Relaxed crystal structures

LiGe3P3 (Pmc21), relaxed in r2SCAN:
{"group": "Pmc2_1", "cell": {"a": 3.616, "b": 7.983, "c": 10.037}, "sites": [["Li", "2a", 0, 0.1412, 0], ["Ge", "2a", 0, 0.1863, 0.2817], ["Ge", "2a", 0, 0.4942, 0.359], ["Ge", "2b", 0.5, 0.297, 0.5956], ["P", "2a", 0, 0.2541, 0.737], ["P", "2b", 0.5, 0.1009, 0.4253], ["P", "2b", 0.5, 0.4365, 0.0026]]}

LiGe3P3 (Pbam), relaxed in r2SCAN:
{"group": "Pbam", "cell": {"a": 9.979, "b": 15.954, "c": 3.618}, "sites": [["Li", "4g", 0.7896, 0.0707, 0], ["Ge", "4g", 0.0607, 0.1018, 0], ["Ge", "4g", 0.1475, 0.252, 0], ["Ge", "4h", 0.3811, 0.1458, 0.5], ["P", "4g", 0.5236, 0.1219, 0], ["P", "4h", 0.2007, 0.054, 0.5], ["P", "4h", 0.794, 0.218, 0.5]]}

Be2Ge2AsP3 (C2), relaxed in r2SCAN:
{"group": "C2", "cell": {"a": 11.739, "b": 5.235, "c": 5.241, "beta": 116.47}, "sites": [["Be", "4c", 0.1283, 0, 0.87], ["Ge", "4c", 0.1265, 0.513, 0.3815], ["As", "2a", 0, 0.2265, 0], ["P", "2b", 0, 0.7838, 0.5], ["P", "4c", 0.2499, 0.2571, 0.7739]]}

LiGe2P3 (Cmc21), relaxed in r2SCAN:
{"group": "Cmc2_1", "cell": {"a": 11.596, "b": 6.76, "c": 6.286}, "sites": [["Li", "4a", 0, 0.3481, 0], ["Ge", "8b", 0.1648, 0.8415, 0.003], ["P", "8b", 0.1731, 0.8317, 0.3794], ["P", "4a", 0, 0.3053, 0.3841]]}
